Relaxed surfaces of ScAlGa2 (P4/mmm)

Miller indices refer to the conventional cell with roughly a = 4.1 Å, c = 4.1 Å. A slab's termination, or an adsorbate's site, needn't be the most stable one. Unless it was free, the lattice is the bulk crystal's, which may come from another functional.

A (111) slab (4 Al, 8 Ga and 4 Sc atoms), relaxed in RPBE:
16
Lattice="5.8442 0 0 2.8684 5.0919 0 0 0 22.0785" pbc="T T F"
Ga 2.894 0.005 7.226
Ga 1.425 2.519 7.226
Al 4.326 2.528 7.302
Sc 8.701 5.085 7.468
Al 1.53 0.894 9.743
Ga 4.401 0.871 9.783
Ga 2.919 3.407 9.783
Sc 5.845 3.416 9.92
Sc 2.975 1.739 12.159
Ga 5.901 1.748 12.296
Ga 4.419 4.284 12.296
Al 7.29 4.26 12.335
Sc 0.119 0.069 14.61
Al 4.494 2.626 14.776
Ga 3.057 0.058 14.852
Ga 1.551 2.635 14.852

A (111) slab with H added as an adsorbate (12 Al, 24 Ga, 1 H and 12 Sc atoms), relaxed in RPBE with the first 24 atoms held:
49
Lattice="8.7127 5.0919 0 -0.1074 10.1837 0 0 0 22.0785" pbc="T T F"
Ga 1.425 2.519 5.976
Ga 5.763 5.097 5.976
Ga 4.293 7.611 5.976
Ga 2.787 10.189 5.976
Ga 8.631 10.189 5.976
Ga 7.162 12.703 5.976
Al 4.326 2.528 6.052
Al 1.35 7.62 6.052
Al 7.194 7.62 6.052
Sc 2.857 5.085 6.218
Sc 8.701 5.085 6.218
Sc 5.725 10.177 6.218
Al 1.53 0.894 8.493
Ga 2.919 3.407 8.533
Ga 1.425 5.963 8.533
Al 4.399 5.986 8.493
Ga 7.269 5.963 8.533
Ga -0.057 8.499 8.533
Ga 5.787 8.499 8.533
Ga 4.293 11.054 8.533
Al 7.267 11.078 8.493
Sc 0.001 3.416 8.67
Sc 5.845 3.416 8.67
Sc 2.869 8.508 8.67
Sc 0.018 6.829 10.876
Sc 5.857 6.828 10.904
Sc 2.886 11.923 10.926
Ga 0.061 1.775 11.045
Ga 4.404 4.324 10.978
Ga 1.43 9.382 10.993
Ga 7.274 9.403 11.043
Al 1.451 4.26 11.071
Ga 2.931 6.884 11.058
Al 4.35 9.352 11.065
Ga 5.809 11.979 11.087
Al 7.205 14.455 11.057
Sc 0.134 0.083 13.341
Sc 2.999 5.161 13.345
Ga 2.862 10.103 13.426
Sc 5.83 10.295 13.424
Al 4.534 2.706 13.479
Al 1.499 7.669 13.538
Al 7.379 7.725 13.538
Ga 7.374 12.845 13.545
Ga 1.592 2.641 13.579
Ga 0.073 5.147 13.6
Ga 5.947 5.141 13.592
Ga 4.439 7.714 13.628
H 4.633 11.532 14.537

A (111) slab with H added as an adsorbate (12 Al, 24 Ga, 1 H and 12 Sc atoms), relaxed in RPBE with the first 24 atoms held:
49
Lattice="8.7127 5.0919 0 -0.1074 10.1837 0 0 0 22.0785" pbc="T T F"
Ga 1.425 2.519 5.976
Ga 5.763 5.097 5.976
Ga 4.293 7.611 5.976
Ga 2.787 10.189 5.976
Ga 8.631 10.189 5.976
Ga 7.162 12.703 5.976
Al 4.326 2.528 6.052
Al 1.35 7.62 6.052
Al 7.194 7.62 6.052
Sc 2.857 5.085 6.218
Sc 8.701 5.085 6.218
Sc 5.725 10.177 6.218
Al 1.53 0.894 8.493
Ga 2.919 3.407 8.533
Ga 1.425 5.963 8.533
Al 4.399 5.986 8.493
Ga 7.269 5.963 8.533
Ga -0.057 8.499 8.533
Ga 5.787 8.499 8.533
Ga 4.293 11.054 8.533
Al 7.267 11.078 8.493
Sc 0.001 3.416 8.67
Sc 5.845 3.416 8.67
Sc 2.869 8.508 8.67
Sc 2.985 1.744 10.906
Sc 0.002 6.833 10.891
Sc 5.847 6.832 10.891
Al 1.473 4.29 11.022
Al 4.354 9.361 11.022
Ga 0.071 1.77 11.073
Ga 4.445 4.28 11.053
Al 7.329 4.283 11.071
Ga 2.936 6.862 11.053
Ga 1.47 9.376 11.073
Ga 7.312 9.374 11.053
Ga 5.803 11.956 11.053
Sc 0.147 0.086 13.408
Sc 2.973 5.145 13.351
Sc 5.835 10.249 13.351
Al 4.473 2.614 13.504
Al 1.497 7.677 13.529
Al 7.316 7.72 13.529
Ga 1.487 2.739 13.564
Ga 5.913 5.136 13.611
Ga 0.035 5.178 13.621
Ga 4.422 7.673 13.621
Ga 3.009 10.135 13.564
Ga 7.27 12.815 13.611
H 1.7 0.993 14.363

A (111) slab with CO added as an adsorbate (12 Al, 1 C, 24 Ga, 1 O and 12 Sc atoms), relaxed in RPBE with the first 24 atoms held:
50
Lattice="8.7127 5.0919 0 -0.1074 10.1837 0 0 0 22.0785" pbc="T T F"
Ga 1.425 2.519 5.976
Ga 5.763 5.097 5.976
Ga 4.293 7.611 5.976
Ga 2.787 10.189 5.976
Ga 8.631 10.189 5.976
Ga 7.162 12.703 5.976
Al 4.326 2.528 6.052
Al 1.35 7.62 6.052
Al 7.194 7.62 6.052
Sc 2.857 5.085 6.218
Sc 8.701 5.085 6.218
Sc 5.725 10.177 6.218
Al 1.53 0.894 8.493
Ga 2.919 3.407 8.533
Ga 1.425 5.963 8.533
Al 4.399 5.986 8.493
Ga 7.269 5.963 8.533
Ga -0.057 8.499 8.533
Ga 5.787 8.499 8.533
Ga 4.293 11.054 8.533
Al 7.267 11.078 8.493
Sc 0.001 3.416 8.67
Sc 5.845 3.416 8.67
Sc 2.869 8.508 8.67
Sc 2.981 1.742 10.898
Sc 0.005 6.836 10.9
Sc 5.85 6.833 10.9
Ga 0.066 1.767 11.042
Ga 4.429 4.283 11.037
Ga 2.934 6.851 11.039
Ga 1.463 9.375 11.041
Ga 7.301 9.378 11.038
Ga 5.798 11.941 11.038
Al 1.458 4.271 11.064
Al 7.297 4.265 11.068
Al 4.329 9.358 11.063
Sc 0.121 0.072 13.381
Sc 2.992 5.165 13.36
Sc 5.862 10.255 13.36
Al 4.497 2.628 13.525
Al 1.525 7.721 13.522
Al 7.368 7.723 13.52
Ga 1.556 2.64 13.58
Ga 0.087 5.148 13.586
Ga 5.924 5.145 13.574
Ga 4.42 7.733 13.587
Ga 2.957 10.244 13.578
Ga 7.282 12.82 13.574
C 0.138 0.086 15.66
O 0.145 0.091 16.814

A (111) slab with CO added as an adsorbate (12 Al, 1 C, 24 Ga, 1 O and 12 Sc atoms), relaxed in RPBE with the first 24 atoms held:
50
Lattice="8.7127 5.0919 0 -0.1074 10.1837 0 0 0 22.0785" pbc="T T F"
Ga 1.425 2.519 5.976
Ga 5.763 5.097 5.976
Ga 4.293 7.611 5.976
Ga 2.787 10.189 5.976
Ga 8.631 10.189 5.976
Ga 7.162 12.703 5.976
Al 4.326 2.528 6.052
Al 1.35 7.62 6.052
Al 7.194 7.62 6.052
Sc 2.857 5.085 6.218
Sc 8.701 5.085 6.218
Sc 5.725 10.177 6.218
Al 1.53 0.894 8.493
Ga 2.919 3.407 8.533
Ga 1.425 5.963 8.533
Al 4.399 5.986 8.493
Ga 7.269 5.963 8.533
Ga -0.057 8.499 8.533
Ga 5.787 8.499 8.533
Ga 4.293 11.054 8.533
Al 7.267 11.078 8.493
Sc 0.001 3.416 8.67
Sc 5.845 3.416 8.67
Sc 2.869 8.508 8.67
Sc 5.852 6.837 10.903
Sc 2.878 11.925 10.902
Ga 0.055 1.777 11.04
Al 1.464 4.261 11.047
Ga 4.442 4.269 11.039
Al 7.3 4.275 11.047
Ga 2.966 6.809 10.983
Sc 0.036 6.851 10.972
Ga 1.439 9.425 10.984
Ga 7.291 9.38 11.029
Ga 5.799 11.931 11.03
Al 4.312 9.35 11.078
Sc 0.114 0.072 13.339
Sc 2.987 5.155 13.34
Sc 5.857 10.253 13.352
Al 4.474 2.621 13.549
Ga 0.07 5.071 13.498
Al 7.348 7.701 13.549
Al 1.561 7.75 13.489
Ga 7.217 12.846 13.503
Ga 1.55 2.62 13.599
Ga 5.913 5.157 13.599
Ga 4.43 7.735 13.58
Ga 2.964 10.246 13.576
C 1.199 7.479 15.455
O 1.104 7.389 16.609
